Relaxed structures from a DFT study of the reaction O-Hf(NMe2)3* + O3 → O-Hf(NMe2)2(NMeCH2-OOOH)* (oxidant's insertion; following O-H* + Hf(NMe2)4 → O-Hf(NMe2)3* + HNMe2; the grafted Hf is bonded to two O of the surface) on hydroxylated monoclinic HfO2(-111), with 2.3 terminal OH and 2.3 bridging OH per nm²

They can include metastable forms and reference structures, such as a clean host or a free molecule. Learned potentials proposed many of the starting structures, and made any amorphous part.

A slab (C6H29Hf37N3O81), relaxed in r2SCAN+rVV10 with the first 45 atoms held:
156
Lattice="11.8704 0 0 -4.9449 11.0328 0 0 0 30" pbc="T T F"
H 5.751 0.775 6.004
H 0.148 4.439 6
H 6.411 8.122 6.001
O 6.536 0.742 6.556
O 0.933 4.409 6.553
O 7.196 8.091 6.554
H 7.313 2.317 6.789
H 1.708 5.995 6.787
H -3.897 9.674 6.787
O 7.827 3.063 7.194
O 2.221 6.74 7.193
O -3.384 10.418 7.194
O 10.59 0.437 7.717
O 4.985 4.115 7.717
O -0.62 7.793 7.717
O 4.18 0.523 7.891
O -1.425 4.201 7.891
O 4.84 7.878 7.891
O 1.743 1.992 8.309
Hf 9.5 2.307 8.263
O 8.008 5.67 8.308
Hf 3.895 5.984 8.263
O 2.403 9.348 8.307
Hf -1.71 9.662 8.263
Hf 6.26 0.164 8.485
O 8.253 0.694 8.528
Hf 3.756 2.563 8.468
Hf 0.655 3.841 8.484
O 2.648 4.372 8.528
Hf -1.849 6.241 8.467
Hf 6.92 7.519 8.484
O -2.957 8.05 8.527
Hf 4.416 9.918 8.467
Hf 0.508 0.409 8.787
Hf 6.774 4.087 8.787
Hf 1.168 7.764 8.787
O 5.817 2.116 9.188
O 0.213 5.793 9.187
O 6.478 9.47 9.187
O -0.556 2.245 9.378
O 5.71 5.923 9.378
O 0.104 9.6 9.378
O 8.502 3.201 9.728
O 2.897 6.879 9.728
O -2.708 10.556 9.728
O 3.698 2.751 10.43
O -1.905 6.447 10.433
O 4.355 10.119 10.437
O 6.613 0.148 10.796
O 1.011 3.815 10.778
O 7.272 7.512 10.81
O 0.209 0.296 10.938
O 6.473 3.98 10.943
O 0.861 7.657 10.943
Hf 5.504 1.974 11.288
Hf -0.109 5.65 11.285
Hf 6.13 9.344 11.317
Hf -0.271 2.27 11.533
O 4.223 0.416 11.621
O -1.379 4.087 11.601
Hf 5.992 5.965 11.579
O 4.878 7.766 11.616
Hf 0.388 9.641 11.577
O 9.626 1.684 11.665
Hf 8.511 3.494 11.742
O 4.016 5.354 11.663
O -1.587 9.03 11.681
Hf -2.684 10.844 11.745
Hf 2.906 7.169 11.754
Hf 8.379 0.117 12.003
Hf 2.761 3.796 11.96
Hf -2.842 7.463 11.985
O 8.046 5.478 12.343
O 1.781 1.776 12.356
O 2.412 9.15 12.356
O 7.234 1.953 12.51
O 1.623 5.623 12.494
O -3.966 9.316 12.517
O 4.566 3.011 12.829
O -1.047 6.649 12.846
O 5.2 10.359 12.867
O -0.269 2.541 13.559
O 5.976 6.197 13.612
O 0.327 9.903 13.617
O 8.809 3.509 13.893
O 3.201 7.156 13.909
O 2.429 3.678 14.041
O -2.385 10.854 13.988
O 8.018 0.007 14.09
O -3.143 7.345 14.099
Hf 1.467 1.682 14.479
Hf 7.727 5.35 14.472
Hf 2.069 9.019 14.462
O 6.238 8.732 14.683
Hf -3.711 9.287 14.727
O 5.601 1.419 14.807
Hf 7.604 1.932 14.798
Hf 4.51 3.266 14.777
O 0.017 5.037 14.767
Hf 2.017 5.592 14.77
Hf -1.077 6.794 14.815
Hf 5.105 10.565 14.91
O 0.233 0.1 14.961
Hf -1.267 3.438 15.019
O 6.527 3.767 15.007
O 0.909 7.411 15.025
Hf 4.985 7.193 15.16
Hf -0.605 10.936 15.162
O 9.666 1.597 15.414
O 4.06 5.24 15.434
O 3.841 9 15.429
O 3.262 1.766 15.509
O -2.341 5.286 15.543
O -1.462 8.854 15.474
O 0.427 2.693 16.092
O 6.767 6.325 16.073
O 1.129 10.061 16.094
H 0.958 3.448 16.46
H 1.68 10.805 16.462
H 7.207 7.046 16.555
O 7.378 1.293 16.739
O 1.758 4.964 16.73
O -3.761 8.797 16.741
O 5.41 10.188 17.115
H 8.22 1.19 17.193
H 2.612 4.887 17.167
H 1.529 0.321 17.326
O 5.183 7.895 17.31
Hf -2.008 8.828 17.446
N -1.343 10.838 17.57
H 1.132 6.746 17.735
H 2.577 1.662 17.773
N -0.949 7.005 17.764
H 0.618 8.432 17.753
O 5.008 9.131 17.837
C 2.398 0.596 17.929
H -0.563 4.955 17.931
H -2.286 5.415 18.012
H 5.053 1.276 18.089
C 0.388 7.435 18.154
C -1.277 5.705 18.298
C 4.709 0.285 18.41
H 0.621 10.65 18.36
H 2.139 0.436 18.985
H 7.49 7.6 19.012
H 0.505 7.436 19.247
H -1.189 5.709 19.397
H 4.382 0.37 19.454
N -2.531 8.426 19.547
C 8.176 7.634 19.859
H 8.46 6.608 20.137
H -0.773 9.175 20.405
H 7.645 8.06 20.721
C -1.629 8.547 20.657
H -1.256 7.56 20.977
H -2.138 8.986 21.525

A slab (C6H29Hf37N3O81), relaxed in r2SCAN+rVV10 with the first 45 atoms held:
156
Lattice="11.8704 0 0 -4.9449 11.0328 0 0 0 30" pbc="T T F"
H 5.751 0.775 6.004
H 0.148 4.439 6
H 6.411 8.122 6.001
O 6.536 0.742 6.556
O 0.933 4.409 6.553
O 7.196 8.091 6.554
H 7.313 2.317 6.789
H 1.708 5.995 6.787
H -3.897 9.674 6.787
O 7.827 3.063 7.194
O 2.221 6.74 7.193
O -3.384 10.418 7.194
O 10.59 0.437 7.717
O 4.985 4.115 7.717
O -0.62 7.793 7.717
O 4.18 0.523 7.891
O -1.425 4.201 7.891
O 4.84 7.878 7.891
O 1.743 1.992 8.309
Hf 9.5 2.307 8.263
O 8.008 5.67 8.308
Hf 3.895 5.984 8.263
O 2.403 9.348 8.307
Hf -1.71 9.662 8.263
Hf 6.26 0.164 8.485
O 8.253 0.694 8.528
Hf 3.756 2.563 8.468
Hf 0.655 3.841 8.484
O 2.648 4.372 8.528
Hf -1.849 6.241 8.467
Hf 6.92 7.519 8.484
O -2.957 8.05 8.527
Hf 4.416 9.918 8.467
Hf 0.508 0.409 8.787
Hf 6.774 4.087 8.787
Hf 1.168 7.764 8.787
O 5.817 2.116 9.188
O 0.213 5.793 9.187
O 6.478 9.47 9.187
O -0.556 2.245 9.378
O 5.71 5.923 9.378
O 0.104 9.6 9.378
O 8.502 3.201 9.728
O 2.897 6.879 9.728
O -2.708 10.556 9.728
O 3.695 2.752 10.429
O -1.908 6.457 10.442
O 4.363 10.117 10.432
O 6.607 0.143 10.788
O 1.005 3.826 10.788
O 7.287 7.507 10.803
O 0.207 0.29 10.939
O 6.474 3.982 10.936
O 0.865 7.664 10.948
Hf 5.492 1.971 11.286
Hf -0.131 5.671 11.32
Hf 6.162 9.328 11.294
Hf -0.269 2.274 11.528
Hf 6 5.965 11.538
O 4.223 0.412 11.634
O -1.386 4.085 11.602
O 4.884 7.773 11.604
Hf 0.386 9.639 11.606
O 9.623 1.675 11.663
Hf 8.511 3.49 11.744
O 4.019 5.366 11.663
Hf 2.902 7.18 11.742
O -1.582 9.033 11.699
Hf -2.689 10.838 11.757
Hf 8.361 0.116 11.971
Hf 2.756 3.807 11.957
Hf -2.816 7.456 12.03
O 1.776 1.778 12.347
O 8.035 5.472 12.362
O 2.428 9.158 12.353
O 7.224 1.941 12.497
O 1.63 5.642 12.501
O -3.965 9.304 12.531
O 4.566 3.02 12.821
O 5.21 10.352 12.842
O -1.061 6.646 12.893
O -0.278 2.535 13.552
O 5.978 6.233 13.569
O 0.366 9.892 13.646
O 8.794 3.478 13.879
O 3.201 7.208 13.903
O 2.421 3.685 14.026
O -2.389 10.874 13.991
O -3.159 7.338 14.148
O 3.091 11.024 14.071
Hf 1.464 1.692 14.477
Hf 7.725 5.346 14.48
Hf 2.099 9.041 14.481
O 5.598 1.419 14.8
Hf 7.595 1.93 14.775
Hf 4.504 3.26 14.768
O 0.004 5.046 14.792
Hf 1.991 5.598 14.772
O 6.254 8.752 14.756
Hf -3.644 9.285 14.797
Hf 5.14 10.567 14.799
O 0.229 0.097 14.987
Hf -1.269 3.436 15.019
O 6.517 3.782 14.997
Hf -1.105 6.82 14.968
Hf 4.988 7.159 15.031
O 0.929 7.434 15.049
Hf -0.635 10.929 15.214
O 9.665 1.562 15.407
O 4.066 5.267 15.394
O 3.257 1.783 15.486
O 9.487 5.228 15.501
O -1.481 8.916 15.486
O 3.917 9.023 15.563
O 0.411 2.687 16.08
O 6.683 6.394 16.101
O 1.213 10.118 16.124
H 1.705 10.946 16.419
H 0.949 3.44 16.459
H 7.196 7.133 16.493
O 7.353 1.351 16.729
O 1.78 4.871 16.686
O -3.733 8.758 16.755
H 1.529 0.338 17.17
H 8.174 1.285 17.225
H 2.605 4.82 17.176
H 1.033 6.939 17.324
N -1.09 6.801 17.377
H 2.034 9.308 17.415
N -1.336 10.904 17.483
Hf -2.008 8.836 17.644
H 2.518 1.688 17.718
C 2.365 0.611 17.818
H 8.92 5.87 17.812
H -1.552 4.809 17.985
C 0.199 6.949 18.011
C -1.911 5.835 18.138
O 2.366 8.673 18.103
H 4.854 1.454 18.157
H 0.619 10.879 18.325
C 4.638 0.404 18.393
O 0.095 8.285 18.555
H 0.366 6.236 18.824
H 2.065 0.394 18.851
H 7.127 8.466 18.966
O 1.394 8.776 19.104
H -1.877 6.056 19.209
H 4.287 0.361 19.432
N -2.748 8.777 19.56
C 7.715 8.592 19.876
H 7.312 9.455 20.427
H 7.563 7.708 20.513
H -0.936 9.106 20.593
C -1.999 8.97 20.789
H -2.359 9.853 21.339
H -2.11 8.109 21.465

A slab (C6H29Hf37N3O81, net moment 2 μB), relaxed in r2SCAN+rVV10 with the first 45 atoms held:
156
Lattice="11.8704 0 0 -4.9449 11.0328 0 0 0 30" pbc="T T F"
H 5.751 0.775 6.004
H 0.148 4.439 6
H 6.411 8.122 6.001
O 6.536 0.742 6.556
O 0.933 4.409 6.553
O 7.196 8.091 6.554
H 7.313 2.317 6.789
H 1.708 5.995 6.787
H -3.897 9.674 6.787
O 7.827 3.063 7.194
O 2.221 6.74 7.193
O -3.384 10.418 7.194
O 10.59 0.437 7.717
O 4.985 4.115 7.717
O -0.62 7.793 7.717
O 4.18 0.523 7.891
O -1.425 4.201 7.891
O 4.84 7.878 7.891
O 1.743 1.992 8.309
Hf 9.5 2.307 8.263
O 8.008 5.67 8.308
Hf 3.895 5.984 8.263
O 2.403 9.348 8.307
Hf -1.71 9.662 8.263
Hf 6.26 0.164 8.485
O 8.253 0.694 8.528
Hf 3.756 2.563 8.468
Hf 0.655 3.841 8.484
O 2.648 4.372 8.528
Hf -1.849 6.241 8.467
Hf 6.92 7.519 8.484
O -2.957 8.05 8.527
Hf 4.416 9.918 8.467
Hf 0.508 0.409 8.787
Hf 6.774 4.087 8.787
Hf 1.168 7.764 8.787
O 5.817 2.116 9.188
O 0.213 5.793 9.187
O 6.478 9.47 9.187
O -0.556 2.245 9.378
O 5.71 5.923 9.378
O 0.104 9.6 9.378
O 8.502 3.201 9.728
O 2.897 6.879 9.728
O -2.708 10.556 9.728
O 3.698 2.751 10.43
O -1.905 6.447 10.433
O 4.355 10.119 10.437
O 6.613 0.148 10.796
O 1.011 3.815 10.778
O 7.272 7.512 10.81
O 0.209 0.296 10.938
O 6.473 3.981 10.943
O 0.862 7.657 10.943
Hf 5.505 1.974 11.288
Hf -0.109 5.65 11.285
Hf 6.13 9.344 11.318
Hf -0.271 2.27 11.533
O 4.223 0.416 11.621
O -1.378 4.087 11.601
Hf 5.992 5.965 11.579
O 4.878 7.766 11.616
Hf 0.388 9.641 11.577
O 9.626 1.684 11.665
Hf 8.511 3.494 11.742
O 4.016 5.354 11.663
O -1.587 9.03 11.681
Hf -2.684 10.843 11.745
Hf 2.906 7.169 11.754
Hf 8.379 0.117 12.004
Hf 2.761 3.796 11.959
Hf -2.842 7.463 11.985
O 8.047 5.478 12.343
O 1.781 1.775 12.356
O 2.412 9.15 12.356
O 7.234 1.953 12.51
O 1.623 5.623 12.493
O -3.966 9.316 12.517
O 4.566 3.011 12.829
O -1.047 6.649 12.846
O 5.2 10.359 12.867
O -0.269 2.541 13.559
O 5.977 6.197 13.612
O 0.328 9.903 13.617
O 8.81 3.509 13.893
O 3.201 7.156 13.909
O 2.429 3.679 14.04
O -2.385 10.854 13.989
O 8.018 0.007 14.09
O -3.142 7.345 14.098
Hf 1.467 1.682 14.478
Hf 7.727 5.35 14.473
Hf 2.069 9.019 14.462
O 6.238 8.733 14.683
Hf -3.71 9.287 14.728
O 5.602 1.419 14.807
Hf 7.605 1.932 14.798
Hf 4.51 3.266 14.777
O 0.017 5.037 14.767
Hf 2.017 5.592 14.769
Hf -1.077 6.794 14.814
Hf 5.106 10.565 14.911
O 0.234 0.1 14.961
Hf -1.267 3.439 15.02
O 6.528 3.767 15.007
O 0.91 7.41 15.025
Hf 4.985 7.193 15.159
Hf -0.605 10.937 15.163
O 9.666 1.597 15.414
O 4.061 5.24 15.433
O 3.842 9 15.429
O 3.262 1.767 15.509
O -2.341 5.286 15.544
O -1.462 8.853 15.474
O 0.427 2.694 16.092
O 6.768 6.325 16.073
O 1.129 10.061 16.094
H 0.959 3.448 16.46
H 1.681 10.806 16.462
H 7.207 7.046 16.555
O 7.378 1.293 16.739
O 1.758 4.963 16.73
O -3.76 8.796 16.742
O 5.408 10.187 17.116
H 8.221 1.19 17.192
H 2.613 4.887 17.167
H 1.531 0.325 17.319
O 5.181 7.894 17.309
Hf -2.006 8.827 17.447
N -1.343 10.839 17.567
H 1.137 6.749 17.733
H 2.578 1.662 17.778
N -0.944 7.007 17.766
H 0.622 8.435 17.753
O 5.005 9.13 17.837
C 2.398 0.595 17.927
H -0.558 4.957 17.933
H -2.28 5.416 18.016
H 5.051 1.277 18.093
C 0.393 7.437 18.153
C -1.271 5.707 18.301
C 4.708 0.285 18.41
H 0.621 10.651 18.359
H 2.135 0.43 18.98
H 7.484 7.608 19.01
H 0.513 7.437 19.246
H -1.182 5.711 19.4
H 4.379 0.366 19.454
N -2.533 8.427 19.545
C 8.168 7.643 19.858
H 8.448 6.617 20.141
H -0.768 9.161 20.398
H 7.637 8.076 20.717
C -1.629 8.542 20.653
H -1.266 7.552 20.975
H -2.132 8.988 21.521

A slab (C6H29Hf37N3O81), relaxed in r2SCAN+rVV10 with the first 45 atoms held:
156
Lattice="11.8704 0 0 -4.9449 11.0328 0 0 0 30" pbc="T T F"
H 5.751 0.775 6.004
H 0.148 4.439 6
H 6.411 8.122 6.001
O 6.536 0.742 6.556
O 0.933 4.409 6.553
O 7.196 8.091 6.554
H 7.313 2.317 6.789
H 1.708 5.995 6.787
H -3.897 9.674 6.787
O 7.827 3.063 7.194
O 2.221 6.74 7.193
O -3.384 10.418 7.194
O 10.59 0.437 7.717
O 4.985 4.115 7.717
O -0.62 7.793 7.717
O 4.18 0.523 7.891
O -1.425 4.201 7.891
O 4.84 7.878 7.891
O 1.743 1.992 8.309
Hf 9.5 2.307 8.263
O 8.008 5.67 8.308
Hf 3.895 5.984 8.263
O 2.403 9.348 8.307
Hf -1.71 9.662 8.263
Hf 6.26 0.164 8.485
O 8.253 0.694 8.528
Hf 3.756 2.563 8.468
Hf 0.655 3.841 8.484
O 2.648 4.372 8.528
Hf -1.849 6.241 8.467
Hf 6.92 7.519 8.484
O -2.957 8.05 8.527
Hf 4.416 9.918 8.467
Hf 0.508 0.409 8.787
Hf 6.774 4.087 8.787
Hf 1.168 7.764 8.787
O 5.817 2.116 9.188
O 0.213 5.793 9.187
O 6.478 9.47 9.187
O -0.556 2.245 9.378
O 5.71 5.923 9.378
O 0.104 9.6 9.378
O 8.502 3.201 9.728
O 2.897 6.879 9.728
O -2.708 10.556 9.728
O 3.692 2.749 10.428
O -1.904 6.444 10.436
O 4.355 10.109 10.43
O 6.605 0.143 10.787
O 1.01 3.82 10.786
O 7.277 7.508 10.808
O 0.204 0.29 10.932
O 6.473 3.988 10.944
O 0.864 7.657 10.945
Hf 5.497 1.974 11.281
Hf -0.107 5.653 11.289
Hf 6.147 9.33 11.291
Hf -0.273 2.267 11.531
O 4.224 0.408 11.631
O -1.375 4.087 11.611
Hf 5.99 5.967 11.608
O 4.884 7.77 11.615
Hf 0.387 9.633 11.589
O 9.621 1.683 11.653
Hf 8.509 3.5 11.743
O 4.018 5.361 11.681
O -1.589 9.025 11.687
Hf -2.686 10.837 11.748
Hf 2.914 7.18 11.758
Hf 8.357 0.127 11.966
Hf 2.758 3.798 11.962
Hf -2.842 7.457 11.995
O 1.772 1.763 12.347
O 8.048 5.478 12.359
O 2.421 9.154 12.355
O 7.229 1.959 12.49
O 1.638 5.641 12.503
O -3.977 9.31 12.524
O 4.556 3.003 12.811
O -1.046 6.651 12.846
O 5.213 10.375 12.827
O -0.292 2.499 13.561
O 5.988 6.221 13.636
O 0.345 9.879 13.628
O 8.809 3.498 13.896
O 8.026 0.019 14.044
O 2.388 3.644 14.022
O 3.225 7.218 13.952
O -2.395 10.84 13.991
O -3.138 7.346 14.111
Hf 1.47 1.678 14.476
Hf 7.712 5.352 14.488
Hf 2.105 9.029 14.488
O 0.018 5.023 14.745
O 6.231 8.753 14.743
Hf -3.707 9.276 14.747
O 5.611 1.391 14.778
Hf 7.601 1.929 14.791
Hf 4.503 3.239 14.756
Hf 2.033 5.588 14.766
Hf -1.063 6.786 14.817
Hf 5.127 10.591 14.786
O 0.23 0.094 15.002
Hf -1.264 3.435 15.018
O 6.525 3.756 15.003
O 0.921 7.407 15.018
Hf -0.598 10.922 15.162
O 4.067 5.175 15.269
Hf 4.96 7.192 15.256
O 9.662 1.574 15.43
O 3.264 1.744 15.504
O -2.339 5.281 15.546
O -1.448 8.847 15.48
O 3.887 9.124 15.508
O 0.425 2.684 16.089
O 6.766 6.336 16.111
O 1.14 10.061 16.104
H 0.972 3.435 16.453
H 1.684 10.806 16.477
H 7.227 7.046 16.588
O 7.354 1.323 16.739
O 1.761 4.91 16.693
O -3.733 8.812 16.766
O 3.859 6.831 17.131
H 8.193 1.259 17.203
H 2.575 4.985 17.204
H 1.579 0.358 17.308
O 5.433 8.336 17.482
Hf -1.972 8.821 17.456
N -1.309 10.834 17.57
H 1.182 6.76 17.672
N -0.905 6.991 17.747
H 0.648 8.433 17.737
H 2.64 1.669 17.806
C 2.441 0.602 17.932
H -0.505 4.945 17.906
H -2.231 5.393 18.008
O 4.347 7.806 17.995
H 5.097 1.248 18.126
C 0.435 7.424 18.12
C -1.22 5.688 18.283
C 4.74 0.257 18.428
H 0.646 10.613 18.376
H 2.164 0.421 18.98
H 7.533 7.655 19.056
H 0.572 7.401 19.21
H -1.118 5.692 19.38
H 4.403 0.327 19.471
N -2.449 8.411 19.561
C 8.247 7.635 19.88
H 8.513 6.591 20.107
H -0.66 9.102 20.403
C -1.528 8.493 20.658
H 7.756 8.038 20.776
H -1.177 7.492 20.96
H -2.013 8.933 21.54

A slab (C6H29Hf37N3O81), relaxed in r2SCAN+rVV10 with the first 45 atoms held:
156
Lattice="11.8704 0 0 -4.9449 11.0328 0 0 0 30" pbc="T T F"
H 5.751 0.775 6.004
H 0.148 4.439 6
H 6.411 8.122 6.001
O 6.536 0.742 6.556
O 0.933 4.409 6.553
O 7.196 8.091 6.554
H 7.313 2.317 6.789
H 1.708 5.995 6.787
H -3.897 9.674 6.787
O 7.827 3.063 7.194
O 2.221 6.74 7.193
O -3.384 10.418 7.194
O 10.59 0.437 7.717
O 4.985 4.115 7.717
O -0.62 7.793 7.717
O 4.18 0.523 7.891
O -1.425 4.201 7.891
O 4.84 7.878 7.891
O 1.743 1.992 8.309
Hf 9.5 2.307 8.263
O 8.008 5.67 8.308
Hf 3.895 5.984 8.263
O 2.403 9.348 8.307
Hf -1.71 9.662 8.263
Hf 6.26 0.164 8.485
O 8.253 0.694 8.528
Hf 3.756 2.563 8.468
Hf 0.655 3.841 8.484
O 2.648 4.372 8.528
Hf -1.849 6.241 8.467
Hf 6.92 7.519 8.484
O -2.957 8.05 8.527
Hf 4.416 9.918 8.467
Hf 0.508 0.409 8.787
Hf 6.774 4.087 8.787
Hf 1.168 7.764 8.787
O 5.817 2.116 9.188
O 0.213 5.793 9.187
O 6.478 9.47 9.187
O -0.556 2.245 9.378
O 5.71 5.923 9.378
O 0.104 9.6 9.378
O 8.502 3.201 9.728
O 2.897 6.879 9.728
O -2.708 10.556 9.728
O 3.693 2.75 10.429
O -1.903 6.445 10.435
O 4.354 10.109 10.432
O 6.604 0.143 10.789
O 1.01 3.818 10.785
O 7.277 7.51 10.805
O 0.205 0.289 10.934
O 6.474 3.985 10.944
O 0.864 7.66 10.943
Hf 5.495 1.975 11.285
Hf -0.107 5.652 11.289
Hf 6.146 9.33 11.291
Hf -0.271 2.267 11.533
O 4.222 0.41 11.634
O -1.374 4.085 11.611
Hf 5.993 5.963 11.596
O 4.884 7.77 11.62
Hf 0.385 9.634 11.592
O 9.621 1.679 11.655
Hf 8.511 3.497 11.743
O 4.018 5.362 11.676
O -1.591 9.028 11.686
Hf 2.91 7.18 11.755
Hf -2.688 10.837 11.75
Hf 8.356 0.125 11.97
Hf 2.759 3.799 11.963
Hf -2.842 7.458 11.993
O 1.774 1.765 12.35
O 8.057 5.477 12.351
O 2.419 9.156 12.359
O 7.229 1.957 12.493
O 1.638 5.64 12.494
O -3.982 9.31 12.531
O 4.558 3.007 12.818
O -1.044 6.66 12.841
O 5.211 10.366 12.833
O -0.292 2.495 13.562
O 5.993 6.201 13.618
O 0.342 9.878 13.633
O 8.81 3.497 13.897
O 3.208 7.216 13.947
O 2.391 3.648 14.027
O -2.396 10.841 13.994
O 8.025 0.015 14.051
O -3.135 7.349 14.106
Hf 1.47 1.681 14.479
Hf 7.718 5.353 14.485
Hf 2.103 9.034 14.496
O 0.011 5.023 14.717
O 5.61 1.395 14.781
Hf 7.6 1.931 14.795
Hf 4.504 3.246 14.767
Hf 2.024 5.585 14.773
Hf -1.064 6.79 14.811
O 6.231 8.757 14.776
Hf -3.701 9.276 14.755
Hf 5.126 10.589 14.79
O 0.23 0.095 15.006
Hf -1.264 3.437 15.018
O 6.527 3.76 15.009
O 0.916 7.412 15.021
Hf 4.949 7.177 15.204
Hf -0.601 10.926 15.169
O 4.064 5.185 15.291
O 9.662 1.573 15.43
O 3.264 1.747 15.505
O -2.333 5.285 15.545
O -1.466 8.849 15.488
O 3.893 9.11 15.526
O 0.427 2.697 16.089
O 6.79 6.374 16.074
O 1.137 10.066 16.106
H 0.964 3.456 16.453
H 7.253 7.086 16.548
H 1.681 10.81 16.483
O 7.353 1.32 16.739
O 1.733 4.955 16.69
O -3.748 8.809 16.783
H 8.187 1.264 17.214
O 4.336 7.197 17.213
H 1.576 0.364 17.3
H 2.511 5.013 17.268
Hf -1.981 8.822 17.473
N -1.314 10.836 17.572
H 1.193 6.798 17.694
H 2.637 1.671 17.814
N -0.895 7.008 17.77
H 0.642 8.466 17.762
C 2.434 0.604 17.931
H -0.473 4.967 17.908
H -2.205 5.395 18.026
O 4.855 6.106 18.024
H 5.081 1.264 18.119
C 0.44 7.455 18.143
C -1.195 5.698 18.296
C 4.734 0.272 18.427
O 3.946 5.32 18.442
H 0.643 10.632 18.381
H 2.151 0.418 18.976
H 7.598 7.498 19.059
H 0.581 7.431 19.232
H -1.087 5.693 19.393
H 4.396 0.349 19.469
N -2.45 8.401 19.572
C 8.285 7.573 19.902
H 8.603 6.562 20.195
H -0.688 9.17 20.405
C -1.532 8.532 20.669
H 7.74 7.995 20.757
H -1.143 7.55 20.984
H -2.033 8.967 21.545

A slab (C6H29Hf37N3O81), relaxed in r2SCAN+rVV10 with the first 45 atoms held:
156
Lattice="11.8704 0 0 -4.9449 11.0328 0 0 0 30" pbc="T T F"
H 5.751 0.775 6.004
H 0.148 4.439 6
H 6.411 8.122 6.001
O 6.536 0.742 6.556
O 0.933 4.409 6.553
O 7.196 8.091 6.554
H 7.313 2.317 6.789
H 1.708 5.995 6.787
H -3.897 9.674 6.787
O 7.827 3.063 7.194
O 2.221 6.74 7.193
O -3.384 10.418 7.194
O 10.59 0.437 7.717
O 4.985 4.115 7.717
O -0.62 7.793 7.717
O 4.18 0.523 7.891
O -1.425 4.201 7.891
O 4.84 7.878 7.891
O 1.743 1.992 8.309
Hf 9.5 2.307 8.263
O 8.008 5.67 8.308
Hf 3.895 5.984 8.263
O 2.403 9.348 8.307
Hf -1.71 9.662 8.263
Hf 6.26 0.164 8.485
O 8.253 0.694 8.528
Hf 3.756 2.563 8.468
Hf 0.655 3.841 8.484
O 2.648 4.372 8.528
Hf -1.849 6.241 8.467
Hf 6.92 7.519 8.484
O -2.957 8.05 8.527
Hf 4.416 9.918 8.467
Hf 0.508 0.409 8.787
Hf 6.774 4.087 8.787
Hf 1.168 7.764 8.787
O 5.817 2.116 9.188
O 0.213 5.793 9.187
O 6.478 9.47 9.187
O -0.556 2.245 9.378
O 5.71 5.923 9.378
O 0.104 9.6 9.378
O 8.502 3.201 9.728
O 2.897 6.879 9.728
O -2.708 10.556 9.728
O 3.693 2.765 10.437
O -1.901 6.442 10.436
O 4.358 10.126 10.43
O 6.6 0.152 10.797
O 1.022 3.82 10.798
O 7.281 7.506 10.789
O 0.207 0.294 10.938
O 6.475 3.984 10.941
O 0.863 7.655 10.947
Hf 5.47 1.996 11.327
Hf -0.097 5.644 11.292
Hf 6.144 9.334 11.287
Hf -0.262 2.278 11.531
Hf 5.997 5.959 11.541
O 4.215 0.405 11.63
O -1.377 4.088 11.601
O 4.879 7.776 11.597
Hf 0.386 9.641 11.585
O 9.626 1.681 11.663
Hf 8.515 3.491 11.745
O 4.025 5.372 11.686
Hf 2.899 7.182 11.744
O -1.591 9.021 11.684
Hf -2.689 10.836 11.752
Hf 8.35 0.129 11.971
Hf 2.797 3.786 12.018
Hf -2.838 7.453 11.987
O 2.417 9.17 12.344
O 1.773 1.771 12.363
O 8.045 5.472 12.357
O 7.237 1.954 12.509
O 1.639 5.631 12.516
O -3.986 9.298 12.516
O 5.202 10.363 12.839
O 4.547 2.99 12.871
O -1.049 6.644 12.853
O -0.289 2.537 13.56
O 6.017 6.273 13.561
O 0.347 9.877 13.631
O 8.814 3.511 13.902
O 3.188 7.253 13.894
O -2.401 10.811 13.96
O 2.412 3.663 14.103
O -3.143 7.35 14.109
O 3.082 11.029 14.074
Hf 1.463 1.675 14.477
Hf 7.73 5.355 14.487
Hf 2.103 9.053 14.487
O 6.245 8.775 14.727
Hf -3.683 9.29 14.733
O 5.605 1.403 14.806
Hf 7.578 1.943 14.795
O 0.004 5.042 14.782
Hf 2.01 5.611 14.781
Hf -1.073 6.801 14.825
Hf 5.123 10.584 14.797
O 0.221 0.1 14.995
Hf 4.476 3.262 14.974
Hf -1.266 3.435 15.027
O 6.528 3.796 14.975
Hf 4.981 7.174 15.009
O 0.915 7.431 15.026
Hf -0.6 10.923 15.172
O 4.068 5.332 15.298
O 9.669 1.571 15.416
O 3.223 1.652 15.474
O -1.477 8.851 15.488
O -2.36 5.297 15.555
O 3.921 9.036 15.571
O 0.424 2.695 16.097
O 6.685 6.419 16.088
O 1.153 10.069 16.104
H 0.968 3.448 16.454
H 7.189 7.156 16.482
H 1.686 10.82 16.486
O 7.38 1.313 16.733
O 1.797 4.971 16.709
O -3.773 8.817 16.76
O 4.462 3.222 17.094
H 8.222 1.265 17.195
H 2.62 4.848 17.209
H 1.609 0.392 17.342
Hf -2.008 8.818 17.471
N -1.298 10.799 17.604
O 5.193 4.286 17.748
H 1.166 6.747 17.72
N -0.916 6.992 17.732
H 0.639 8.431 17.693
H 2.725 1.668 17.838
H -0.485 4.952 17.874
C 2.479 0.612 17.966
H -2.218 5.374 18.005
H 5.149 1.169 18.15
C 0.416 7.443 18.117
O 4.412 5.176 18.223
C -1.207 5.682 18.265
H 0.648 10.509 18.417
C 4.772 0.19 18.461
H 2.199 0.441 19.015
H 7.61 7.321 18.976
H 0.528 7.469 19.21
H -1.087 5.68 19.36
H 4.433 0.278 19.501
N -2.506 8.319 19.547
C 8.258 7.443 19.843
H 8.611 6.452 20.167
H -0.802 9.164 20.424
H 7.661 7.851 20.669
C -1.612 8.473 20.659
H -1.175 7.505 20.955
H -2.149 8.855 21.538
